Relaxed structures: amorphous Si56La32B12 oxynitride with 41% N

A learned potential made each cell by melting and quenching, and DFT then relaxed it at 0 K.

A cell of the glass, with its volume free (B5La13N24O35Si22), relaxed in r2SCAN+rVV10:
99
Lattice="10.8639 0 0 0 10.8639 0 0 0 10.8639" pbc="T T T"
O 1.227 4.954 0.1
O 6.456 5.218 0.101
N 9.386 1.255 0.212
B 0.244 9.246 0.201
Si 8.575 10.589 0.311
N 7.392 2.973 0.457
O 1.37 0.841 0.733
Si 2.93 1.421 0.664
B 1.457 3.788 0.747
B 6.289 3.851 0.65
La 9.511 5.157 0.813
N 9.825 9.567 0.846
O 0.251 3.084 0.894
N 2.745 3.143 1.047
O 3.812 8.472 0.986
Si 10.805 1.497 1.233
O 6.779 8.335 1.211
B 3.863 4.123 1.316
O 0.991 8.668 1.293
N 5.197 3.57 1.506
N 3.526 5.498 1.582
O 3.888 0.541 1.675
O 7.533 10.738 1.69
La 5.747 6.423 2.136
Si 10.35 8.84 2.337
Si 7.355 9.242 2.39
O 10.262 7.157 2.539
O 7.936 5.352 2.56
La 7.867 2.18 2.668
N 10.429 1.404 2.896
O 0.056 4.943 2.88
B 0.378 6.247 2.881
O 1.645 6.746 3.085
O 8.744 8.897 3.122
La 2.83 9.136 3.132
Si 3.023 5.781 3.197
O 6.228 9.237 3.585
O 2.156 0.651 3.685
La 3.936 2.167 3.687
N 0.324 9.564 3.66
Si 0.551 0.37 3.868
N 4.099 6.917 3.902
N 2.811 4.355 4.07
O 6.293 1.551 4.194
Si 7.984 5.3 4.191
O 8.333 3.679 4.483
La 10.793 3.489 4.842
N 6.497 5.791 4.78
O 9.215 5.947 5.081
Si 6.387 9.219 5.218
Si 5.068 6.555 5.291
O 0.304 0.894 5.439
La 9.826 8.245 5.366
Si 6.514 1.186 5.783
Si 3.029 4.375 5.754
O 7.845 9.101 5.841
N 3.104 9.278 5.83
O 1.081 7.257 5.897
N 5.617 10.598 5.924
O 3.543 2.843 5.997
N 5.478 8.072 6.105
O 8.083 0.92 6.204
N 4.158 5.56 6.403
N 1.482 4.585 6.515
O 6.093 2.431 6.693
Si 2.024 8.427 6.738
Si 4.501 9.493 6.689
Si 0.744 0.451 6.989
N 9.788 2.918 6.987
La 7.75 4.245 6.992
Si 1.145 6.107 7.094
N 0.854 9.589 7.097
Si 9.024 1.472 7.46
O 1.77 1.504 7.644
O 10.587 5.885 7.916
N 2.368 7.087 7.945
N 10.164 0.345 8.003
Si 3.844 6.018 8.062
N 9.458 8.345 8.091
La 4.326 2.584 8.215
La 7.039 8.549 8.193
O 4.686 9.691 8.303
Si 10.624 9.537 8.451
La 0.658 3.382 8.601
O 7.974 1.847 8.728
O 6.098 4.182 8.657
N 7.868 6.238 8.745
O 3.214 4.65 8.767
Si 9.494 6.824 8.838
N 5.101 6.733 8.982
Si 6.352 5.636 9.352
O 9.454 3.722 9.734
N 0.732 9.254 9.788
O 7.531 10.174 10.015
O 3.659 1.19 10.097
Si 8.497 2.48 10.164
O 10.128 6.793 10.316
La 2.228 7.113 10.672
La 4.981 10.015 10.759

A cell of the glass, with its volume free (B5La13N24O35Si22), relaxed in r2SCAN+rVV10:
99
Lattice="11.0352 0 0 0 11.0352 0 0 0 11.0352" pbc="T T T"
La 10.786 6.517 0.001
O 3.879 1.658 0.499
Si 8.612 1.874 0.506
N 10.282 2.218 0.476
N 2.45 10.335 0.589
Si 3.997 0.106 0.834
La 3.813 3.82 0.939
Si 7.359 4.496 0.922
La 0.077 10.833 1.036
O 5.877 5.136 1.102
N 3.654 8.066 1.1
O 8.517 0.371 1.169
O 1.828 5.799 1.228
B 2.497 9.057 1.175
N 7.569 2.846 1.395
N 8.748 5.356 1.449
N 6.503 8.601 1.419
Si 2.617 6.956 2.018
Si 4.899 8.927 1.955
N 1.54 8.379 2.063
O 10.397 7.1 2.263
N 4.64 10.598 2.331
O 0.966 1.373 2.617
La 10.449 3.297 2.81
Si 9.089 6.221 2.838
La 6.914 1.023 3.131
Si 0.234 8.209 3.138
Si 6.823 8.41 3.118
N 3.78 3.473 3.193
N 3.397 6.3 3.419
N 5.123 8.154 3.525
N 10.262 9.481 3.531
N 8.111 7.402 3.577
B 4.616 6.881 3.976
Si 1.447 0.898 4.079
O 9.002 1.789 4.092
Si 2.979 4.713 4.07
N 9.755 5.309 4.128
N 7.367 9.79 4.061
N 1.281 4.526 4.251
Si 8.839 8.921 4.264
O 1.705 10.334 4.282
O 0.676 7.322 4.469
Si 4.014 2.591 4.612
N 2.706 1.564 4.936
Si 0.241 5.729 4.859
B 9.716 1.076 5.013
O 0.106 1.401 5.016
N 5.44 1.728 5.042
O 5.255 6.206 4.987
La 3.974 10.31 4.976
N 3.608 4.042 5.599
O 9.173 8.448 5.821
O 9.344 0.167 5.909
La 8.509 6.018 6.191
La 0.219 9.755 6.157
B 5.432 6.84 6.283
O 4.538 8.034 6.389
La 1.329 3.075 6.474
O 6.739 7.308 6.518
N 11.013 5.637 6.555
Si 5.582 1.575 6.76
O 2.557 9.504 6.857
O 2.232 6.881 6.981
Si 4.278 4.358 7.108
La 7.326 9.53 7.066
O 4.618 0.308 7.181
Si 3.225 8.095 7.346
N 7.082 1.098 7.408
O 5.03 5.778 7.369
O 5.191 3.037 7.488
O 1.324 0.888 7.575
Si 0.734 6.686 7.676
O 8.328 3.55 8.037
O 2.893 4.148 8.028
N 0.107 8.154 8.207
Si 7.874 2.048 8.416
B 0.419 0.871 8.613
O 8.715 6.147 8.564
O 8.977 9.82 8.654
O 10.786 2.126 8.791
O 3.555 8.281 8.913
La 3.069 10.642 9.011
O 1.151 5.858 9.075
O 6.484 8.58 9.103
Si 8.604 4.72 9.209
Si 10.433 9.319 9.225
Si 2.29 4.726 9.46
N 0.315 10.771 9.455
O 8.061 1.623 9.942
O 10.029 4.341 9.908
O 3.615 5.373 10.105
Si 11.019 3.013 10.207
La 5.293 6.998 10.161
O 7.398 4.551 10.256
N 1.555 3.536 10.368
La 7.305 9.99 10.601
O 4.951 10.55 10.629
O 10.17 8.778 10.779

A cell of the glass, with its volume free (B5La13N26O36Si24), relaxed in r2SCAN+rVV10:
104
Lattice="11.0212 0 0 0 11.0212 0 0 0 11.0212" pbc="T T T"
O 10.467 1.804 0.025
O 8.879 9.891 0.205
O 7.97 2.53 0.424
O 6.881 4.966 0.431
Si 8.319 8.367 0.436
O 10.214 4.252 0.799
N 1.09 0.253 0.985
O 5.432 2.627 0.964
O 1.813 3.273 1.049
N 1.237 6.095 1.026
Si 6.803 3.502 1.123
B 10.865 1.009 1.195
O 6.019 0.103 1.349
Si 0.731 4.531 1.388
O 3.657 0.819 1.919
O 0.293 8.473 1.852
Si 5.205 1.357 2.032
N 8.2 7.993 2.097
Si 2.186 0.231 2.291
O 10.09 1.106 2.251
La 8.7 5.719 2.377
Si 0.989 7.161 2.424
La 5.922 9.044 2.386
N 7.23 3.797 2.729
Si 1.989 3.008 2.756
N 0.81 4.138 3.023
O 2.503 7.439 2.976
O 1.63 1.476 3.271
N 5.838 1.88 3.532
O 3.389 3.241 3.466
O 2.397 10.107 3.528
B 7.124 2.578 3.565
N 0.098 6.366 3.731
Si 8.333 8.561 3.753
N 7.748 10.139 3.836
B 3.27 7.004 4.02
La 5.199 4.566 4.135
B 0.178 4.858 4.143
O 4.815 10.561 4.097
O 9.758 4.407 4.179
La 10.133 0.102 4.282
N 7.088 7.447 4.329
N 4.313 7.972 4.383
Si 3.636 9.567 4.546
N 8.063 2.275 4.616
O 3.169 5.812 4.626
N 9.783 8.584 4.693
Si 8.738 3.683 5.215
Si 10.686 7.227 5.161
La 3.248 1.574 5.329
La 6.683 0.416 5.396
O 7.55 4.829 5.398
Si 5.776 7.571 5.391
O 0.759 4.598 5.484
N 0.663 1.917 5.911
O 4.422 3.476 6.099
O 1.055 7.593 6.123
N 5.458 6.095 6.237
N 3.453 9.824 6.245
O 9.825 6.48 6.32
N 0.86 10.237 6.337
O 8.993 0.029 6.4
Si 0.22 3.425 6.532
N 6.032 8.884 6.503
N 9.49 3.529 6.765
Si 6.9 5.389 6.816
La 8.422 8.486 6.873
Si 0.716 0.742 7.122
La 2.875 5.55 7.051
B 2.282 10.257 7.088
Si 0.72 8.779 7.252
Si 4.649 9.146 7.36
N 2.433 0.713 7.624
Si 5.182 3.195 7.599
N 5.124 1.503 7.673
N 6.804 3.865 7.706
O 1.029 3.866 7.895
O 7.667 6.357 7.895
Si 9.165 0.384 7.98
Si 8.404 3.204 8.1
O 4.09 7.743 8.242
O 10.498 8.369 8.199
N 1.962 9.287 8.266
O 8.089 1.599 8.371
N 10.731 0.773 8.469
O 4.312 4.259 8.508
Si 3.935 0.72 8.572
O 8.349 10.147 8.637
La 10.232 5.923 8.716
N 4.45 10.073 8.848
O 1.582 6.168 9.342
Si 3.213 8.822 9.302
N 9.246 3.804 9.429
La 1.514 2.2 9.778
La 5.726 6.043 9.785
O 3.548 1.367 9.986
La 6.931 10.978 10.238
Si 2.366 6.592 10.748
O 9.278 7.288 10.677
La 0.184 9.279 10.708
N 2.637 8.294 10.758
Si 9.418 3.07 10.901
O 3.815 5.876 10.888
O 6.725 8.426 10.934

A cell of the glass, with its volume free (B5La13N24O35Si22), relaxed in r2SCAN+rVV10:
99
Lattice="11.1676 0 0 0 11.1676 0 0 0 11.1676" pbc="T T T"
O 6.886 1.754 0
Si 0.944 7.554 0.135
La 9.453 9.123 0.054
La 1.146 1.715 0.251
B 5.625 5.058 0.277
O 10.724 6.647 0.411
Si 8.184 0.928 0.523
N 4.725 3.862 0.638
Si 6.147 9.712 0.615
O 7.511 10.619 0.715
N 0.63 9.09 0.793
N 1.865 3.897 0.933
O 2.045 6.671 0.981
O 9.83 3.875 1.084
Si 3.375 3.742 1.711
O 1.236 0.272 2.047
O 8.607 1.549 2.011
La 4.157 7.15 1.972
N 5.888 9.064 2.13
O 3.407 2.173 2.238
Si 1.309 9.8 2.186
La 0.598 5.221 2.253
O 8.728 8.779 2.323
Si 9.286 3.064 2.388
N 7.241 6.542 2.481
Si 7.231 8.192 2.762
N 2.733 8.996 2.834
N 3.436 4.905 2.947
O 5.463 0.801 3.32
O 10.643 2.743 3.275
N 8.031 3.734 3.339
Si 4.065 1.611 3.606
Si 7.87 5.435 3.571
N 0.524 9.71 3.813
O 4.804 7.496 4.096
O 9.399 5.872 4.189
O 0.974 7.081 4.224
Si 1.774 8.549 4.216
O 3.014 0.609 4.323
La 0.636 0.939 4.317
La 7.237 1.757 4.404
La 9.845 8.408 4.352
O 7.316 8.722 4.445
La 4.615 9.851 4.384
Si 3.53 4.422 4.547
N 4.495 2.913 4.671
O 6.733 5.554 4.846
Si 5.429 6.568 5.214
N 2.023 4.119 5.257
O 9.596 0.106 5.461
O 4.277 5.481 5.604
O 2.635 8.802 5.584
La 11.156 5.433 5.82
N 5.31 0.75 6.243
Si 7.283 8.498 6.165
Si 4.673 2.308 6.272
N 5.938 7.54 6.481
N 8.761 7.769 6.562
N 7.378 10.101 6.74
O 5.883 3.31 6.918
Si 2.157 3.763 6.924
Si 8.834 11.053 6.875
O 0.186 7.516 7.043
N 0.542 3.255 7.148
La 7.434 5.574 7.185
N 3.329 2.542 7.293
Si 6.415 0.208 7.377
N 7.851 1.254 7.369
La 2.626 7.667 7.696
O 2.327 5.18 7.782
Si 9.891 7.386 7.794
B 10.812 2.766 7.927
O 9.714 5.689 7.899
B 8.349 2.373 8.166
O 9.796 10.71 8.16
B 6.231 3.201 8.281
N 9.774 2.234 8.593
N 7.615 3.487 8.584
Si 3.68 2.2 8.945
O 5.939 10.983 8.9
O 4.493 7.806 9.018
O 6.984 6.519 9.176
Si 10.261 0.676 9.284
N 5.269 2.875 9.289
O 9.647 7.897 9.295
O 3.768 0.634 9.438
O 0.677 0.735 9.396
O 2.515 2.892 9.771
O 1.511 7.378 9.778
B 4.899 11.098 9.786
Si 5.755 7.308 9.904
La 2.839 5.205 10.226
La 8.924 5.281 10.406
O 6.58 8.548 10.691
N 9.559 0.572 10.807
Si 6.022 3.093 10.887
N 5.001 6.264 11.036
N 6.905 4.505 11.147
O 4.948 10.561 11.053

A cell of the glass, with its volume free (B4La13N25O36Si24), relaxed in r2SCAN+rVV10:
102
Lattice="11.1125 0 0 0 11.1125 0 0 0 11.1125" pbc="T T T"
Si 8.706 3.426 0.097
Si 3.963 1.019 0.437
La 10.273 6.381 0.446
Si 6.208 10.126 0.503
Si 6.728 5.58 0.59
O 1.249 7.939 0.826
B 2.082 1.794 0.947
N 0.888 2.463 1.026
O 8.064 4.658 0.996
N 9.714 9.712 1.096
N 4.63 10.704 1.061
O 8.99 2.363 1.345
La 3.282 6.213 1.45
N 3.278 1.873 1.716
N 0.827 5.134 1.971
N 6.933 9.91 2.026
La 6.645 1.564 2.097
N 6.02 6.019 2.09
O 4.179 8.328 2.233
Si 8.599 10.083 2.295
Si 0.908 3.5 2.351
Si 3.804 9.895 2.424
O 2.279 10.301 2.484
O 10.49 6.84 2.797
La 0.401 9.177 2.776
Si 9.434 2.058 2.933
N 4.984 3.524 2.937
B 0.637 6.196 2.95
N 9.136 0.393 3.133
Si 3.59 2.653 3.171
O 10.772 2.955 3.32
Si 5.601 4.985 3.418
O 8.69 8.791 3.427
O 2.131 3.334 3.51
La 6.182 8.137 3.52
N 8.332 2.733 3.995
N 1.486 6.598 3.995
O 4.498 10.095 4.007
O 6.355 0.704 4.209
O 3.696 1.374 4.21
O 4.61 6.01 4.319
O 6.768 4.824 4.579
Si 4.898 0.425 4.811
La 10.209 5.19 4.918
Si 9.001 8.612 5.041
Si 7.565 3.545 5.197
N 10.446 9.404 5.275
B 1.674 6.779 5.394
O 9.02 7.033 5.45
La 8.491 0.537 5.582
O 1.858 10.515 5.73
O 3.936 3.233 5.928
Si 4.393 6.443 5.928
N 7.711 9.282 5.936
O 5.586 7.654 6.029
O 6.789 2.453 6.15
N 2.874 7.163 6.127
O 10.823 0.827 6.249
Si 0.301 10.409 6.185
La 2.223 1.76 6.276
O 8.555 4.264 6.285
O 0.576 6.397 6.294
N 4.786 0.6 6.501
Si 6.647 8.552 7.057
N 4.714 5.42 7.245
La 3.573 9.42 7.19
Si 5.915 1.615 7.313
Si 4.207 3.812 7.394
O 0.271 9.68 7.711
La 9.976 7.704 7.763
O 5.656 9.5 7.857
O 7.162 0.893 8.14
La 7.101 5.166 8.114
O 2.777 3.503 8.156
N 5.409 2.94 8.334
O 0.113 4.027 8.304
La 2.089 5.722 8.274
N 7.378 7.553 8.263
O 1.829 0.44 8.362
O 9.419 5.585 8.686
Si 1.259 10.163 8.999
B 10.215 4.52 9.085
N 2.396 8.985 9.322
O 0.347 7.221 9.597
Si 7.783 1.044 9.724
N 9.414 0.637 9.806
La 0.391 2.029 9.763
O 8.906 8.954 9.824
Si 7.449 8.104 9.88
Si 5.832 3.199 10.035
N 7.531 2.761 10.12
O 0.258 10.277 10.264
N 10.067 3.991 10.433
N 2.781 6.406 10.401
Si 1.787 7.774 10.369
N 5.817 4.813 10.497
O 6.195 8.832 10.606
Si 9.741 10.269 10.611
N 6.96 0.299 10.943
O 2.454 1.015 10.872
O 4.979 2.083 10.872
O 7.662 6.806 10.925

A cell of the glass, with its volume free (B5La13N24O35Si22), relaxed in r2SCAN+rVV10:
99
Lattice="10.9943 0 0 0 10.9943 0 0 0 10.9943" pbc="T T T"
N 4.696 2.091 0.291
N 7.979 3.236 0.315
N 1.119 5.866 0.35
Si 2.752 6.076 0.493
O 8.762 9.121 0.694
Si 5.844 0.96 0.849
O 5.463 7.519 1.035
O 5.072 10.545 1.214
O 3.698 4.846 1.281
La 9.506 0.71 1.366
N 9.755 4.997 1.415
N 2.347 10.663 1.372
La 2.524 2.464 1.619
O 2.931 7.316 1.558
Si 0.082 6.044 1.668
O 0.208 2.55 1.913
Si 7.396 3.219 1.948
O 10.603 7.596 1.998
N 6.398 4.566 2.142
N 6.696 1.64 2.233
Si 9.254 8.67 2.173
Si 4.403 7.661 2.251
Si 3.808 10.494 2.312
Si 4.798 4.775 2.549
Si 10.385 3.834 2.554
N 8.834 3.091 2.919
N 9.863 10.085 2.914
N 0.541 5.104 3.147
N 4.022 9.017 3.145
N 3.738 1.026 3.167
O 4.753 6.325 3.239
O 8.29 7.917 3.268
La 1.069 9.144 3.426
N 4.129 3.488 3.523
B 4.534 2.077 3.673
Si 6.758 0.984 3.837
O 6.592 10.41 3.895
B 9.041 2.336 4.128
La 7.273 6.13 4.278
O 5.53 1.811 4.646
N 8.154 1.433 4.717
O 10.305 2.718 4.656
Si 1.31 5.563 4.67
O 2.934 5.3 4.865
N 1.32 7.205 5.05
O 2.407 9.814 5.118
Si 4.101 4.192 5.178
La 8.399 9.833 5.173
O 8.745 4.727 5.345
O 5.618 4.75 5.429
La 3.805 8.125 5.636
N 10.654 9.237 5.636
La 3.111 0.759 5.836
Si 10.085 3.916 5.81
O 0.563 4.599 5.774
O 6.616 7.75 6.189
Si 0.374 7.831 6.33
N 3.648 3.139 6.393
La 7.103 2.903 6.641
O 4.631 10.216 6.57
O 1.091 0.526 6.957
Si 0.148 10.18 6.981
O 10.589 6.66 7.103
O 6.785 0.693 7.201
O 9.654 3.227 7.192
O 3.385 5.498 7.732
N 1.011 8.854 7.714
Si 5.627 10.723 7.748
O 9.783 10.726 7.674
Si 3.123 3.866 7.797
Si 6.73 7.831 7.834
N 3.225 7.882 8.218
O 1.59 3.675 8.266
N 8.351 7.731 8.415
B 2.154 8.778 8.543
N 6.261 9.357 8.513
La 0.029 1.883 8.661
B 3.441 6.546 8.68
O 5.876 6.718 8.699
O 4.583 0.575 8.789
La 0.463 5.621 8.879
O 6.809 3.043 8.975
O 3.981 3.225 9.066
B 8.379 6.711 9.26
O 9.014 1.477 9.542
La 8.52 9.996 9.505
O 2.324 9.599 9.737
Si 4.021 1.747 9.79
Si 7.611 2.086 10.037
O 10.349 3.887 9.974
O 2.425 1.255 10.102
N 8.352 5.694 10.093
N 3.594 6.216 10.062
La 4.68 8.662 10.2
La 5.814 4.931 10.325
O 0.193 0.072 10.639
N 7.011 0.643 10.691
Si 1.782 10.786 10.788
Si 9.159 4.46 10.912
